Relaxed structures from a DFT study of Ga on Si's site at the Frank partial of interstitial type in Si (Fd-3m)

They can include metastable forms and reference structures, such as a clean host or a free molecule. Learned potentials proposed many of the starting structures, and made any amorphous part.

The defect in the dipole's cell (GaSi623, charge -1), relaxed in r2SCAN:
624
Lattice="20.0514 -20.3168 -0.0005 20.2121 20.3168 -0.0013 0 0 15.3992" pbc="T T T"
Si 25.358 -12.391 0.02
Si 18.647 -9.761 0.018
Si 14.116 -9.163 0.003
Si 20.894 -9.013 0.039
Si 14.134 -6.772 0.042
Si 25.57 6.776 0.041
Si 18.797 9.02 0.039
Si 25.579 9.17 0.002
Si 21.046 9.77 0.017
Si 14.333 12.403 0.02
Si 25.372 -10.048 0.059
Si 27.656 -9.518 0.103
Si 27.652 -7.136 0.119
Si 20.918 -6.663 0.079
Si 29.917 -6.554 0.132
Si 23.194 -5.976 0.1
Si 16.367 -5.898 0.067
Si 23.239 -3.604 0.14
Si 16.382 -3.518 0.118
Si 11.798 -2.815 0.12
Si 18.66 -2.737 0.129
Si 21.042 2.752 0.128
Ga 27.901 2.804 0.118
Si 23.324 3.526 0.117
Si 16.451 3.604 0.14
Si 23.332 5.907 0.066
Si 16.494 5.981 0.1
Si 9.777 6.563 0.132
Si 18.774 6.669 0.079
Si 12.041 7.145 0.119
Si 12.037 9.527 0.103
Si 14.321 10.059 0.059
Si 29.933 -4.158 0.177
Si 25.518 -2.894 0.168
Si 18.713 -0.365 0.192
Si 20.988 0.378 0.193
Si 14.165 2.895 0.168
Si 9.758 4.165 0.177
Si 25.529 -0.483 0.285
Si 14.174 0.473 0.28
Si 11.914 -0.296 0.425
Si 27.78 0.28 0.439
Si 8.3 -1.341 1.472
Si 31.376 1.366 1.467
Si 6.013 -1.136 1.597
Si 33.664 1.154 1.598
Si 19.746 -19.146 1.749
Si 35.838 -1.941 1.737
Si 33.729 -1.108 1.653
Si 5.955 1.125 1.655
Si 3.845 1.956 1.738
Si 37.811 1.98 1.731
Si 22.087 18.35 1.731
Si 19.94 19.16 1.748
Si 17.563 -15.994 1.835
Si 6.384 -4.77 1.839
Si 8.502 -3.637 1.839
Si 31.197 3.669 1.82
Si 33.316 4.782 1.846
Si 22.128 16.009 1.834
Si 24.119 -16.061 1.868
Si 19.757 -15.204 1.853
Si 26.443 -13.251 1.944
Si 13.083 -13.209 1.864
Si 19.754 -12.873 1.897
Si 15.264 -12.232 1.887
Si 21.988 -12.145 1.919
Si 15.272 -9.875 1.925
Si 10.805 -9.579 1.889
Si 17.5 -9.019 1.946
Si 10.853 -7.2 1.887
Si 33.326 -4.726 1.897
Si 35.622 -4.241 1.868
Si 6.363 4.74 1.897
Si 28.836 7.202 1.878
Si 22.194 9.029 1.945
Si 28.884 9.581 1.889
Si 24.423 9.887 1.922
Si 17.703 12.156 1.918
Si 24.429 12.244 1.885
Si 19.938 12.885 1.896
Si 26.612 13.221 1.864
Si 13.249 13.264 1.945
Si 19.934 15.216 1.853
Si 28.74 -10.438 2.031
Si 22.009 -9.81 1.961
Si 24.284 -9.183 1.986
Si 30.998 -7.491 2.041
Si 24.305 -6.82 2.022
Si 17.517 -6.657 1.988
Si 26.585 -6.201 2.049
Si 12.975 -6.034 1.97
Si 19.779 -5.882 2.008
Si 12.966 -3.597 2.035
Si 19.813 -3.518 2.05
Si 15.226 -2.737 2.05
Si 19.883 3.528 2.048
Si 19.916 5.893 2.007
Si 26.712 6.033 1.981
Si 13.107 6.209 2.047
Si 22.18 6.666 1.986
Si 15.387 6.828 2.021
Si 8.694 7.499 2.042
Si 15.408 9.192 1.985
Si 17.684 9.82 1.96
Si 10.954 10.447 2.032
Si 26.621 -3.796 2.083
Si 28.902 -3.161 2.147
Si 22.099 -2.787 2.068
Si 22.129 -0.409 2.126
Si 17.57 0.422 2.124
Si 17.595 2.799 2.067
Si 24.468 2.755 2.064
Si 10.792 3.157 2.136
Si 26.715 3.605 2.051
Si 13.07 3.801 2.083
Si 15.304 -0.341 2.177
Si 24.394 0.354 2.172
Si 28.808 -0.736 2.42
Si 10.877 0.718 2.424
Si 8.827 -0.07 3.334
Si 30.853 0.083 3.324
Si 5.036 -1.927 3.544
Si 34.651 1.942 3.542
Si 32.529 -1.579 3.573
Si 2.881 -1.158 3.646
Si 36.805 1.173 3.645
Si 7.155 1.596 3.575
Si 20.76 -18.343 3.678
Si 36.841 -1.141 3.661
Si 2.846 1.155 3.662
Si 18.927 18.357 3.678
Si 20.833 -16 3.774
Si 23.049 -15.262 3.796
Si 16.474 -15.228 3.769
Si 16.432 -12.907 3.808
Si 23.079 -12.949 3.841
Si 18.644 -12.099 3.826
Si 11.953 -10.237 3.815
Si 9.705 -6.544 3.802
Si 5.181 -4.216 3.755
Si 9.726 -4.153 3.787
Si 32.244 -3.867 3.819
Si 7.446 3.881 3.818
Si 29.963 4.162 3.772
Si 34.52 4.232 3.757
Si 29.985 6.553 3.796
Si 32.12 7.716 3.792
Si 27.738 10.247 3.814
Si 21.049 12.112 3.825
Si 27.782 12.611 3.795
Si 23.261 12.921 3.806
Si 16.613 12.962 3.84
Si 23.224 15.242 3.764
Si 16.641 15.276 3.796
Si 18.857 16.014 3.773
Si 25.358 -12.391 3.87
Si 25.373 -10.048 3.909
Si 18.649 -9.759 3.868
Si 14.113 -9.168 3.852
Si 20.896 -9.009 3.889
Si 14.132 -6.776 3.892
Si 20.921 -6.658 3.929
Si 16.366 -5.9 3.917
Si 23.328 5.91 3.917
Si 16.494 5.981 3.95
Si 18.773 6.669 3.928
Si 25.56 6.796 3.89
Si 18.797 9.021 3.888
Si 25.574 9.184 3.856
Si 21.046 9.771 3.866
Si 14.321 10.059 3.908
Si 14.334 12.403 3.87
Si 27.657 -9.518 3.953
Si 27.653 -7.137 3.97
Si 29.919 -6.56 3.985
Si 23.2 -5.969 3.95
Si 29.934 -4.167 4.031
Si 23.244 -3.593 3.99
Si 16.381 -3.52 3.968
Si 25.53 -2.883 4.017
Si 11.798 -2.815 3.969
Si 18.658 -2.739 3.979
Si 18.709 -0.366 4.043
Si 20.984 0.378 4.042
Si 21.027 2.751 3.984
Si 27.879 2.835 3.972
Si 14.164 2.895 4.017
Si 23.301 3.527 3.969
Si 16.45 3.604 3.989
Si 9.758 4.165 4.026
Si 9.777 6.563 3.982
Si 12.041 7.145 3.969
Si 12.037 9.527 3.953
Si 25.521 -0.461 4.126
Si 14.174 0.472 4.129
Si 11.914 -0.296 4.275
Si 27.783 0.307 4.268
Si 8.301 -1.34 5.322
Si 31.384 1.351 5.316
Si 6.013 -1.136 5.446
Si 33.672 1.151 5.445
Si 33.731 -1.111 5.503
Si 5.955 1.126 5.505
Si 19.747 -19.146 5.599
Si 35.841 -1.942 5.587
Si 3.846 1.956 5.588
Si 37.812 1.98 5.58
Si 22.087 18.351 5.58
Si 19.94 19.16 5.598
Si 24.12 -16.061 5.718
Si 17.567 -15.995 5.687
Si 19.76 -15.203 5.705
Si 13.079 -13.21 5.714
Si 19.756 -12.872 5.747
Si 15.262 -12.234 5.736
Si 10.806 -9.579 5.739
Si 10.853 -7.199 5.737
Si 6.384 -4.768 5.69
Si 33.327 -4.727 5.746
Si 35.623 -4.242 5.718
Si 8.502 -3.636 5.689
Si 31.184 3.649 5.678
Si 6.364 4.74 5.747
Si 33.305 4.78 5.686
Si 28.838 7.208 5.732
Si 28.884 9.587 5.738
Si 24.426 12.25 5.737
Si 19.937 12.886 5.746
Si 26.611 13.223 5.715
Si 19.934 15.217 5.702
Si 22.128 16.01 5.683
Si 26.443 -13.251 5.794
Si 21.99 -12.143 5.769
Si 15.271 -9.876 5.774
Si 22.011 -9.808 5.811
Si 24.286 -9.18 5.836
Si 17.499 -9.019 5.796
Si 17.517 -6.657 5.838
Si 12.975 -6.035 5.82
Si 26.715 6.045 5.817
Si 22.176 6.669 5.836
Si 22.192 9.032 5.796
Si 15.408 9.192 5.835
Si 17.683 9.821 5.81
Si 24.418 9.895 5.775
Si 17.703 12.156 5.768
Si 13.25 13.263 5.795
Si 28.74 -10.438 5.882
Si 31 -7.493 5.894
Si 24.307 -6.817 5.872
Si 26.587 -6.198 5.898
Si 19.779 -5.882 5.857
Si 26.624 -3.79 5.933
Si 12.965 -3.597 5.885
Si 19.813 -3.518 5.899
Si 22.101 -2.786 5.918
Si 15.225 -2.738 5.9
Si 17.589 2.799 5.92
Si 24.467 2.75 5.898
Si 19.875 3.529 5.901
Si 26.731 3.605 5.889
Si 13.069 3.801 5.932
Si 19.913 5.894 5.857
Si 13.107 6.208 5.897
Si 15.386 6.828 5.871
Si 8.695 7.499 5.892
Si 10.955 10.445 5.883
Si 28.902 -3.145 5.987
Si 22.126 -0.409 5.974
Si 15.302 -0.342 6.027
Si 17.568 0.421 5.975
Si 24.393 0.353 6.025
Si 10.791 3.157 5.986
Si 28.811 -0.705 6.272
Si 10.877 0.718 6.274
Si 8.827 -0.07 7.184
Si 30.861 0.086 7.184
Si 5.036 -1.925 7.394
Si 32.533 -1.58 7.424
Si 7.155 1.596 7.425
Si 34.65 1.94 7.393
Si 20.761 -18.342 7.528
Si 2.881 -1.158 7.496
Si 36.841 -1.141 7.512
Si 2.846 1.155 7.512
Si 36.805 1.172 7.495
Si 18.927 18.357 7.528
Si 20.838 -16 7.623
Si 23.053 -15.262 7.646
Si 16.466 -15.229 7.615
Si 5.18 -4.215 7.605
Si 9.726 -4.153 7.637
Si 29.966 4.163 7.632
Si 34.509 4.23 7.602
Si 29.984 6.554 7.649
Si 32.12 7.716 7.643
Si 27.782 12.611 7.644
Si 23.223 15.246 7.615
Si 16.641 15.276 7.646
Si 18.858 16.014 7.623
Si 16.431 -12.907 7.657
Si 23.081 -12.948 7.691
Si 25.359 -12.39 7.72
Si 18.643 -12.099 7.675
Si 11.953 -10.236 7.665
Si 18.649 -9.759 7.717
Si 14.113 -9.168 7.702
Si 20.897 -9.009 7.739
Si 14.132 -6.775 7.741
Si 9.705 -6.544 7.652
Si 32.245 -3.867 7.669
Si 7.446 3.881 7.669
Si 25.562 6.788 7.739
Si 18.795 9.022 7.738
Si 25.576 9.181 7.701
Si 21.043 9.772 7.717
Si 27.738 10.247 7.664
Si 21.047 12.113 7.675
Si 14.334 12.403 7.72
Si 23.259 12.926 7.657
Si 16.613 12.961 7.691
Si 25.373 -10.047 7.758
Si 27.658 -9.516 7.803
Si 27.653 -7.134 7.819
Si 20.922 -6.658 7.779
Si 29.917 -6.552 7.832
Si 23.201 -5.968 7.8
Si 16.366 -5.9 7.767
Si 23.245 -3.592 7.84
Si 16.381 -3.52 7.818
Si 11.797 -2.815 7.819
Si 18.659 -2.738 7.829
Si 21.033 2.751 7.828
Si 27.89 2.829 7.818
Si 23.313 3.529 7.817
Si 16.444 3.604 7.84
Si 23.326 5.911 7.765
Si 16.492 5.981 7.799
Si 9.777 6.562 7.832
Si 18.771 6.67 7.778
Si 12.041 7.144 7.819
Si 12.038 9.525 7.803
Si 14.321 10.059 7.758
Si 29.933 -4.154 7.878
Si 25.531 -2.882 7.868
Si 18.709 -0.366 7.892
Si 20.985 0.378 7.892
Si 14.16 2.894 7.867
Si 9.758 4.165 7.876
Si 25.52 -0.459 7.98
Si 14.173 0.472 7.98
Si 11.913 -0.297 8.125
Si 27.78 0.309 8.127
Si 8.3 -1.34 9.172
Si 31.386 1.355 9.174
Si 6.013 -1.136 9.297
Si 33.674 1.151 9.298
Si 19.747 -19.146 9.448
Si 35.841 -1.942 9.437
Si 33.731 -1.111 9.356
Si 5.955 1.126 9.355
Si 3.846 1.957 9.438
Si 37.812 1.98 9.43
Si 22.087 18.351 9.431
Si 19.94 19.16 9.448
Si 17.568 -15.994 9.531
Si 6.384 -4.768 9.539
Si 8.502 -3.636 9.539
Si 31.185 3.652 9.539
Si 33.307 4.781 9.537
Si 22.128 16.01 9.535
Si 24.12 -16.061 9.569
Si 19.761 -15.203 9.551
Si 26.443 -13.25 9.644
Si 13.079 -13.209 9.565
Si 19.756 -12.872 9.596
Si 15.263 -12.233 9.586
Si 21.99 -12.143 9.618
Si 15.271 -9.876 9.624
Si 10.806 -9.578 9.59
Si 17.5 -9.019 9.645
Si 10.853 -7.199 9.586
Si 33.327 -4.727 9.597
Si 35.623 -4.242 9.568
Si 6.364 4.741 9.597
Si 28.838 7.208 9.586
Si 22.192 9.032 9.644
Si 28.884 9.588 9.588
Si 24.418 9.894 9.62
Si 17.703 12.156 9.619
Si 24.426 12.25 9.583
Si 19.937 12.886 9.597
Si 26.611 13.224 9.564
Si 13.25 13.263 9.644
Si 19.934 15.217 9.553
Si 28.74 -10.438 9.731
Si 22.011 -9.808 9.66
Si 24.286 -9.18 9.685
Si 30.999 -7.491 9.74
Si 24.308 -6.816 9.722
Si 17.517 -6.657 9.688
Si 26.588 -6.197 9.748
Si 12.975 -6.035 9.67
Si 19.78 -5.881 9.707
Si 12.965 -3.597 9.734
Si 19.813 -3.517 9.749
Si 15.226 -2.738 9.749
Si 24.467 2.751 9.75
Si 19.874 3.529 9.746
Si 26.731 3.607 9.728
Si 19.913 5.893 9.705
Si 26.715 6.047 9.669
Si 13.107 6.208 9.748
Si 22.176 6.669 9.687
Si 15.386 6.828 9.722
Si 8.695 7.499 9.741
Si 15.408 9.192 9.686
Si 17.683 9.821 9.661
Si 10.955 10.446 9.73
Si 26.624 -3.789 9.785
Si 28.902 -3.143 9.838
Si 22.101 -2.786 9.769
Si 22.126 -0.408 9.825
Si 17.569 0.421 9.825
Si 17.589 2.799 9.765
Si 10.791 3.157 9.836
Si 13.069 3.801 9.784
Si 15.303 -0.342 9.877
Si 24.392 0.354 9.879
Si 28.811 -0.703 10.133
Si 10.877 0.718 10.124
Si 8.827 -0.07 11.035
Si 30.86 0.091 11.041
Si 5.036 -1.927 11.244
Si 34.651 1.942 11.246
Si 32.53 -1.579 11.277
Si 2.881 -1.158 11.346
Si 36.805 1.172 11.345
Si 7.155 1.596 11.275
Si 20.76 -18.342 11.378
Si 36.841 -1.141 11.362
Si 2.846 1.155 11.362
Si 34.523 4.234 11.446
Si 18.927 18.356 11.377
Si 20.833 -16 11.473
Si 23.049 -15.262 11.496
Si 16.476 -15.227 11.46
Si 16.433 -12.906 11.506
Si 23.079 -12.948 11.54
Si 18.645 -12.099 11.524
Si 11.953 -10.236 11.516
Si 9.705 -6.543 11.501
Si 5.181 -4.216 11.455
Si 9.726 -4.153 11.487
Si 32.245 -3.867 11.518
Si 7.446 3.881 11.519
Si 29.966 4.163 11.492
Si 29.985 6.554 11.503
Si 32.121 7.717 11.494
Si 25.574 9.185 11.545
Si 27.738 10.248 11.514
Si 21.049 12.112 11.525
Si 27.782 12.612 11.493
Si 23.261 12.921 11.507
Si 16.613 12.962 11.541
Si 23.224 15.242 11.465
Si 16.641 15.276 11.496
Si 18.857 16.014 11.473
Si 25.358 -12.391 11.57
Si 25.373 -10.048 11.608
Si 18.649 -9.758 11.567
Si 14.114 -9.167 11.552
Si 20.897 -9.009 11.588
Si 14.132 -6.775 11.591
Si 20.922 -6.658 11.629
Si 16.366 -5.9 11.616
Si 23.327 5.91 11.614
Si 16.494 5.981 11.65
Si 18.773 6.669 11.629
Si 25.56 6.797 11.589
Si 18.797 9.021 11.588
Si 21.046 9.771 11.567
Si 14.321 10.059 11.608
Si 14.334 12.403 11.57
Si 27.657 -9.517 11.652
Si 27.653 -7.136 11.669
Si 29.918 -6.556 11.678
Si 23.2 -5.969 11.65
Si 29.934 -4.162 11.725
Si 23.245 -3.592 11.691
Si 16.381 -3.52 11.667
Si 25.531 -2.882 11.72
Si 11.798 -2.814 11.669
Si 18.659 -2.738 11.678
Si 18.711 -0.366 11.742
Si 20.986 0.378 11.744
Si 21.027 2.751 11.671
Si 27.88 2.839 11.665
Si 14.164 2.895 11.718
Si 23.301 3.527 11.665
Si 16.45 3.604 11.69
Si 9.758 4.166 11.727
Si 9.777 6.563 11.682
Si 12.04 7.145 11.669
Si 12.037 9.527 11.653
Si 25.52 -0.459 11.833
Si 14.174 0.472 11.829
Si 11.914 -0.296 11.974
Si 27.778 0.312 11.986
Si 8.3 -1.341 13.022
Si 31.383 1.366 13.03
Si 6.013 -1.136 13.147
Si 33.669 1.153 13.148
Si 33.731 -1.109 13.206
Si 5.955 1.125 13.205
Si 19.746 -19.146 13.298
Si 35.84 -1.941 13.287
Si 3.845 1.956 13.288
Si 37.811 1.98 13.281
Si 22.087 18.35 13.281
Si 19.94 19.16 13.298
Si 24.119 -16.061 13.418
Si 17.563 -15.994 13.383
Si 19.757 -15.204 13.402
Si 13.084 -13.206 13.414
Si 19.754 -12.872 13.446
Si 15.265 -12.231 13.434
Si 10.805 -9.578 13.44
Si 10.853 -7.199 13.436
Si 6.384 -4.77 13.389
Si 33.326 -4.726 13.448
Si 35.622 -4.242 13.418
Si 8.502 -3.637 13.389
Si 31.207 3.67 13.392
Si 6.363 4.74 13.447
Si 33.322 4.785 13.375
Si 28.836 7.206 13.438
Si 28.884 9.584 13.436
Si 24.429 12.244 13.436
Si 19.938 12.885 13.446
Si 26.612 13.221 13.414
Si 19.934 15.216 13.403
Si 22.128 16.009 13.384
Si 26.443 -13.251 13.494
Si 21.988 -12.144 13.468
Si 15.273 -9.874 13.473
Si 22.009 -9.809 13.51
Si 24.284 -9.182 13.535
Si 17.5 -9.018 13.495
Si 17.518 -6.657 13.537
Si 12.975 -6.034 13.519
Si 26.711 6.037 13.505
Si 22.18 6.667 13.537
Si 22.194 9.029 13.495
Si 15.408 9.192 13.535
Si 17.684 9.82 13.51
Si 24.423 9.886 13.474
Si 17.703 12.156 13.468
Si 13.249 13.264 13.494
Si 28.739 -10.438 13.581
Si 30.998 -7.49 13.591
Si 24.306 -6.819 13.571
Si 26.585 -6.199 13.597
Si 19.779 -5.882 13.557
Si 26.625 -3.793 13.634
Si 12.966 -3.597 13.584
Si 19.813 -3.518 13.599
Si 22.1 -2.786 13.619
Si 15.226 -2.737 13.599
Si 17.595 2.799 13.618
Si 24.47 2.756 13.583
Si 19.883 3.528 13.599
Si 26.718 3.612 13.567
Si 13.07 3.801 13.633
Si 19.916 5.893 13.556
Si 13.107 6.209 13.597
Si 15.387 6.828 13.571
Si 8.694 7.499 13.591
Si 10.954 10.448 13.581
Si 28.907 -3.15 13.68
Si 22.133 -0.408 13.675
Si 15.304 -0.341 13.727
Si 17.57 0.422 13.675
Si 24.399 0.356 13.735
Si 10.792 3.157 13.686
Si 28.802 -0.725 13.988
Si 10.877 0.718 13.974
Si 8.827 -0.07 14.884
Si 30.848 0.087 14.885
Si 5.036 -1.927 15.094
Si 32.525 -1.576 15.124
Si 7.155 1.595 15.124
Si 34.649 1.942 15.096
Si 20.759 -18.343 15.228
Si 2.881 -1.158 15.196
Si 36.84 -1.14 15.211
Si 2.845 1.155 15.212
Si 36.803 1.173 15.195
Si 18.926 18.357 15.227
Si 20.833 -16 15.323
Si 23.049 -15.262 15.346
Si 16.467 -15.229 15.315
Si 5.181 -4.217 15.305
Si 9.726 -4.154 15.337
Si 29.978 4.192 15.323
Si 34.511 4.233 15.302
Si 30.007 6.56 15.346
Si 32.126 7.729 15.342
Si 27.783 12.608 15.344
Si 23.224 15.242 15.314
Si 16.64 15.276 15.346
Si 18.857 16.014 15.323
Si 16.43 -12.907 15.357
Si 23.079 -12.949 15.39
Si 18.642 -12.101 15.375
Si 11.959 -10.23 15.365
Si 9.705 -6.545 15.351
Si 32.243 -3.865 15.368
Si 7.446 3.881 15.368
Si 27.739 10.243 15.364
Si 21.049 12.111 15.374
Si 23.262 12.92 15.356
Si 16.613 12.962 15.39
